Relaxed surfaces of CaRh2B2 (Fddd)

Miller indices refer to the conventional cell with roughly a = 5.8 Å, b = 9.2 Å, c = 10.6 Å. A slab's termination, or an adsorbate's site, needn't be the most stable one. Unless it was free, the lattice is the bulk crystal's, which may come from another functional.

A (111) slab (12 B, 6 Ca and 12 Rh atoms), relaxed in r2SCAN:
30
Lattice="5.4814 0 0 -1.5998 5.8182 0 0 0 27.4049" pbc="T T F"
Ca 4.119 1.408 7.563
B 2.727 3.837 7.986
Rh 1.342 2.431 8.159
B 1.659 0.601 8.89
Rh 4.164 4.765 9.07
Rh 1.402 4.922 9.193
B 0.006 3.258 9.475
Rh 0.21 1.38 10.363
B 2.816 5.553 10.535
Ca 2.957 2.56 10.846
Ca 0.217 4.896 11.991
B 0.448 1.816 12.348
Rh 4.569 0.189 12.557
B 3.208 4.185 13.46
Rh 1.833 2.564 13.675
Rh 4.567 2.669 13.73
B 3.191 1.048 13.945
Rh 1.83 5.044 14.848
B 0.47 3.417 15.057
Ca 0.7 0.337 15.413
Ca 3.442 2.673 16.559
B 1.984 5.498 16.869
Rh 0.707 3.853 17.042
B 0.912 1.974 17.93
Rh 4.997 0.311 18.212
Rh 2.235 0.468 18.335
B -0.741 4.632 18.515
Rh -0.425 2.802 19.245
B 3.672 1.396 19.419
Ca 2.28 3.825 19.842

A (110) slab (20 B, 10 Ca and 20 Rh atoms), relaxed in r2SCAN:
50
Lattice="5.4814 0 0 0 10.5152 0 0 0 26.7434" pbc="T T F"
B 1.611 1.38 7.678
B 4.352 9.135 7.678
Rh 3.039 0.126 8.333
Ca 3.042 3.747 8.298
Ca 0.301 6.769 8.298
Rh 0.298 10.389 8.333
Rh 0.261 2.602 8.466
Rh 3.002 7.913 8.466
B 4.43 1.257 9.293
B 1.689 9.258 9.293
B 0.525 3.947 9.923
B 3.265 6.568 9.923
Ca 1.824 1.318 10.837
Rh 1.891 5.199 10.81
Rh 4.632 5.316 10.81
Ca 4.564 9.197 10.837
Rh 4.572 2.576 10.908
Rh 1.832 7.94 10.908
B 3.242 3.969 11.75
B 0.501 6.546 11.75
B 4.807 1.323 12.502
B 2.066 9.192 12.502
Rh 0.688 0.046 13.372
Rh 3.429 2.707 13.372
Ca 0.688 3.985 13.372
Ca 3.429 6.53 13.372
Rh 0.688 7.808 13.372
Rh 3.429 10.469 13.372
B 2.051 1.323 14.242
B 4.792 9.192 14.242
B 3.616 3.969 14.993
B 0.875 6.546 14.993
Rh 2.286 2.576 15.835
Rh 5.026 7.94 15.835
Ca 5.034 1.318 15.906
Rh 4.967 5.199 15.934
Rh 2.226 5.316 15.934
Ca 2.294 9.197 15.906
B 0.852 3.947 16.82
B 3.593 6.568 16.82
B 2.428 1.257 17.451
B 5.169 9.258 17.451
Rh 1.115 2.602 18.278
Rh 3.856 7.913 18.278
Rh 3.819 0.126 18.411
Ca 3.816 3.747 18.445
Ca 1.076 6.769 18.445
Rh 1.079 10.389 18.411
B 5.247 1.38 19.066
B 2.506 9.135 19.066

A (101) slab (16 B, 8 Ca and 16 Rh atoms), relaxed in r2SCAN:
40
Lattice="6.0342 0 0 0 9.2252 0 0 0 24.1062" pbc="T T F"
Rh 4.943 1.031 7.557
Rh 1.926 8.195 7.557
B 3.106 0.536 8.196
Ca 3.163 3.377 8.243
Ca 0.145 5.848 8.243
B 0.089 8.689 8.196
B 5.871 2.617 8.296
B 2.854 6.608 8.296
Rh 1.275 1.219 8.863
Rh 4.292 8.007 8.863
Rh 0.404 3.499 10.072
Rh 3.421 5.726 10.072
Ca 4.666 1.144 10.7
Ca 1.649 8.081 10.7
B 1.638 1.856 10.752
B 4.629 4.1 10.796
B 1.612 5.126 10.796
B 4.655 7.369 10.752
Rh 2.791 3.464 11.446
Rh 5.808 5.761 11.446
Rh 2.012 1.148 12.66
Rh 5.029 8.077 12.66
B 0.174 0.513 13.31
B 3.191 8.712 13.31
B 3.164 2.756 13.354
Ca 0.136 3.468 13.406
Ca 3.153 5.757 13.406
B 0.147 6.469 13.354
Rh 4.398 1.113 14.034
Rh 1.381 8.112 14.034
Rh 3.527 3.394 15.243
Rh 0.51 5.831 15.243
B 4.965 1.995 15.811
B 1.948 7.23 15.811
Ca 1.64 1.236 15.863
B 1.697 4.077 15.91
B 4.714 5.149 15.91
Ca 4.657 7.99 15.863
Rh 5.893 3.582 16.549
Rh 2.876 5.643 16.549

A (100) slab (16 B, 8 Ca and 16 Rh atoms), relaxed in r2SCAN:
40
Lattice="6.9942 0 0 -0.9102 6.9347 0 0 0 25.3844" pbc="T T F"
Rh 2.306 2.5 7.523
Rh 0.281 4.435 7.523
Ca 5.246 0 7.556
B 0.275 2.471 7.781
B 2.312 4.463 7.781
Rh 0.677 0.855 8.973
B 2.867 1.252 8.977
Ca 4.791 3.467 8.982
B -0.28 5.683 8.977
Rh 1.91 6.08 8.973
Ca 1.293 3.467 10.374
Rh 4.228 0.918 10.482
B 6.344 1.226 10.478
B 3.237 5.709 10.478
Rh 5.354 6.017 10.482
Ca 1.749 0 11.921
B 3.726 2.243 11.961
Rh 5.828 2.565 11.955
Rh 3.753 4.369 11.955
B 5.855 4.692 11.961
B 0.229 2.243 13.424
Rh 2.331 2.565 13.43
Rh 0.256 4.369 13.43
B 2.358 4.692 13.424
Ca 5.246 0 13.463
Rh 0.73 0.918 14.903
B 2.847 1.226 14.906
B -0.26 5.709 14.906
Rh 1.856 6.017 14.903
Ca 4.791 3.467 15.01
Rh 4.174 0.855 16.411
B 6.364 1.252 16.407
Ca 1.293 3.467 16.403
B 3.217 5.683 16.407
Rh 5.407 6.08 16.411
B 3.772 2.471 17.603
B 5.809 4.463 17.603
Ca 1.749 0 17.829
Rh 5.803 2.5 17.862
Rh 3.778 4.435 17.862
